Relaxed structures: Fm-3m PbSe(100) on R-3m Bi2GeTe4(0001)

5 cells of PbSe(100) on 6 of Bi2GeTe4(0001), with [011] along [1-210]; the film is strained by +3.6% and −0.3% in the plane and −0.3% along its normal. The learned potential PET-MAD placed the film on the substrate, for up to three pairs of terminations. DFT then relaxed up to 6 Å on each side of the interface, with the rest of the substrate held and the rest of the film rigid, and the same atoms of each slab alone.

The interface (24 Bi, 12 Ge, 40 Pb, 40 Se and 48 Te atoms), relaxed in r2SCAN+rVV10:
164
Lattice="4.3326 0 0 0 22.5128 0 0 0 64" pbc="T T F"
Te 2.169 1.252 7.099
Te 0.003 5.005 7.099
Te 2.169 8.757 7.099
Te 0.003 12.509 7.099
Te 2.169 16.261 7.099
Te 0.003 20.013 7.099
Bi 0.006 0.001 8.842
Bi 2.172 3.754 8.842
Bi 0.006 7.506 8.842
Bi 2.172 11.258 8.842
Bi 0.006 15.01 8.842
Bi 2.172 18.762 8.842
Te 0.002 2.503 10.95
Te 2.168 6.255 10.95
Te 0.002 10.007 10.95
Te 2.168 13.759 10.95
Te 0.002 17.512 10.95
Te 2.168 21.264 10.95
Ge 2.166 1.251 12.587
Ge 0 5.003 12.587
Ge 2.166 8.755 12.587
Ge 0 12.507 12.587
Ge 2.166 16.259 12.587
Ge 0 20.011 12.587
Te 0 0 14.234
Te 2.166 3.752 14.234
Te 0 7.504 14.234
Te 2.166 11.256 14.234
Te 0 15.008 14.234
Te 2.166 18.761 14.234
Bi 0 2.501 16.327
Bi 2.166 6.254 16.327
Bi 0 10.006 16.327
Bi 2.166 13.758 16.327
Bi 0 17.51 16.327
Bi 2.166 21.262 16.327
Te 2.166 1.251 18.073
Te 0 5.003 18.073
Te 2.166 8.755 18.073
Te 0 12.507 18.073
Te 2.166 16.259 18.073
Te 0 20.011 18.073
Te 0 0 21.194
Te 2.166 3.752 21.194
Te 0 7.504 21.194
Te 2.166 11.256 21.194
Te 0 15.008 21.194
Te 2.166 18.761 21.194
Bi 0 2.501 22.94
Bi 2.166 6.254 22.94
Bi 0 10.006 22.94
Bi 2.166 13.758 22.94
Bi 0 17.51 22.94
Bi 2.166 21.262 22.94
Te 2.166 1.251 25.032
Te 0 5.003 25.032
Te 2.166 8.755 25.032
Te 0 12.507 25.032
Te 2.166 16.259 25.032
Te 0 20.011 25.032
Ge 0 0 26.68
Ge 2.166 3.752 26.68
Ge 0 7.504 26.68
Ge 2.166 11.256 26.68
Ge 0 15.008 26.68
Ge 2.166 18.761 26.68
Te 0.017 2.493 28.302
Te 2.144 6.246 28.302
Te 0.014 9.996 28.335
Te 2.158 21.257 28.33
Te 2.163 13.75 28.36
Te 0 17.506 28.356
Bi 2.144 1.28 30.402
Bi 0.008 5.008 30.397
Bi 2.162 8.733 30.431
Bi 0.014 12.484 30.444
Bi 2.139 16.262 30.439
Bi 0.029 20.036 30.423
Te 0.019 0.034 32.16
Te 2.134 3.766 32.154
Te 0.022 7.469 32.178
Te 2.167 11.209 32.193
Te 4.319 14.989 32.184
Te 2.169 18.775 32.174
Pb 1.03 1.151 35.536
Se 3.249 3.624 35.547
Pb 1.076 5.667 35.528
Se 3.16 8.148 35.529
Pb 0.998 10.192 35.543
Se 3.226 12.651 35.516
Se 3.203 17.125 35.513
Se 3.183 21.616 35.528
Pb 1.068 14.695 35.565
Pb 1.025 19.173 35.554
Se 1.036 1.332 38.417
Pb 3.213 3.544 38.445
Se 1.041 5.847 38.402
Pb 3.197 8.059 38.434
Se 1.035 10.357 38.428
Pb 3.205 12.562 38.436
Pb 3.205 17.053 38.442
Se 1.039 19.344 38.446
Pb 3.2 21.549 38.445
Se 1.034 14.853 38.461
Pb 1.036 1.329 41.595
Se 3.202 3.58 41.595
Pb 1.036 5.831 41.595
Se 3.202 8.082 41.595
Pb 1.036 10.334 41.595
Se 3.202 12.585 41.595
Pb 1.036 14.836 41.595
Se 3.202 17.087 41.595
Pb 1.036 19.339 41.595
Se 3.202 21.59 41.595
Se 1.036 1.329 44.659
Pb 3.202 3.58 44.659
Se 1.036 5.831 44.659
Pb 3.202 8.082 44.659
Se 1.036 10.334 44.659
Pb 3.202 12.585 44.659
Se 1.036 14.836 44.659
Pb 3.202 17.087 44.659
Se 1.036 19.339 44.659
Pb 3.202 21.59 44.659
Pb 1.036 1.329 47.723
Se 3.202 3.58 47.723
Pb 1.036 5.831 47.723
Se 3.202 8.082 47.723
Pb 1.036 10.334 47.723
Se 3.202 12.585 47.723
Pb 1.036 14.836 47.723
Se 3.202 17.087 47.723
Pb 1.036 19.339 47.723
Se 3.202 21.59 47.723
Se 1.036 1.329 50.787
Pb 3.202 3.58 50.787
Se 1.036 5.831 50.787
Pb 3.202 8.082 50.787
Se 1.036 10.334 50.787
Pb 3.202 12.585 50.787
Se 1.036 14.836 50.787
Pb 3.202 17.087 50.787
Se 1.036 19.339 50.787
Pb 3.202 21.59 50.787
Pb 1.032 1.324 54.002
Se 3.197 3.567 53.983
Pb 1.032 5.827 54.002
Se 3.197 8.07 53.983
Pb 1.032 10.329 54.002
Se 3.197 12.572 53.983
Pb 1.032 14.832 54.002
Se 3.197 17.075 53.983
Pb 1.032 19.334 54.002
Se 3.197 21.577 53.983
Pb 3.195 3.598 56.842
Pb 3.195 8.101 56.842
Pb 3.195 12.603 56.842
Pb 3.195 17.106 56.842
Pb 3.195 21.608 56.842
Se 1.03 1.317 56.879
Se 1.03 5.82 56.879
Se 1.03 10.322 56.879
Se 1.03 14.825 56.879
Se 1.03 19.327 56.879

The strained slab of Fm-3m PbSe(100) alone (40 Pb and 40 Se atoms), relaxed in r2SCAN+rVV10:
80
Lattice="4.3326 0 0 0 22.5128 0 0 0 34.56" pbc="T T F"
Pb 1.038 1.156 6.619
Se 3.198 3.663 6.598
Pb 1.038 5.658 6.621
Se 3.198 8.166 6.598
Pb 1.037 10.159 6.62
Se 3.199 12.665 6.592
Pb 1.041 14.663 6.621
Se 3.199 17.17 6.595
Pb 1.039 19.167 6.619
Se 3.199 21.675 6.594
Se 1.035 1.354 9.492
Pb 3.2 3.567 9.486
Se 1.031 5.854 9.494
Pb 3.199 8.069 9.488
Se 1.031 10.356 9.493
Pb 3.202 12.567 9.485
Se 1.036 14.857 9.492
Pb 3.202 17.073 9.486
Se 1.032 19.363 9.493
Pb 3.201 21.576 9.486
Pb 1.039 1.296 12.683
Se 3.205 3.547 12.683
Pb 1.039 5.799 12.683
Se 3.205 8.05 12.683
Pb 1.039 10.301 12.683
Se 3.205 12.552 12.683
Pb 1.039 14.804 12.683
Se 3.205 17.055 12.683
Pb 1.039 19.306 12.683
Se 3.205 21.558 12.683
Se 1.039 1.296 15.748
Pb 3.205 3.547 15.748
Se 1.039 5.799 15.748
Pb 3.205 8.05 15.748
Se 1.039 10.301 15.748
Pb 3.205 12.552 15.748
Se 1.039 14.804 15.748
Pb 3.205 17.055 15.748
Se 1.039 19.306 15.748
Pb 3.205 21.558 15.748
Pb 1.039 1.296 18.812
Se 3.205 3.547 18.812
Pb 1.039 5.799 18.812
Se 3.205 8.05 18.812
Pb 1.039 10.301 18.812
Se 3.205 12.552 18.812
Pb 1.039 14.804 18.812
Se 3.205 17.055 18.812
Pb 1.039 19.306 18.812
Se 3.205 21.558 18.812
Se 1.039 1.296 21.876
Pb 3.205 3.547 21.876
Se 1.039 5.799 21.876
Pb 3.205 8.05 21.876
Se 1.039 10.301 21.876
Pb 3.205 12.552 21.876
Se 1.039 14.804 21.876
Pb 3.205 17.055 21.876
Se 1.039 19.306 21.876
Pb 3.205 21.558 21.876
Pb 1.035 1.292 25.09
Se 3.199 3.535 25.071
Pb 1.035 5.794 25.09
Se 3.199 8.037 25.071
Pb 1.035 10.297 25.09
Se 3.199 12.54 25.071
Pb 1.035 14.799 25.09
Se 3.199 17.042 25.071
Pb 1.035 19.302 25.09
Se 3.199 21.545 25.071
Pb 3.197 3.566 27.931
Pb 3.197 8.068 27.931
Pb 3.197 12.571 27.931
Pb 3.197 17.073 27.931
Pb 3.197 21.576 27.931
Se 1.033 1.285 27.968
Se 1.033 5.787 27.968
Se 1.033 10.29 27.968
Se 1.033 14.792 27.968
Se 1.033 19.295 27.968
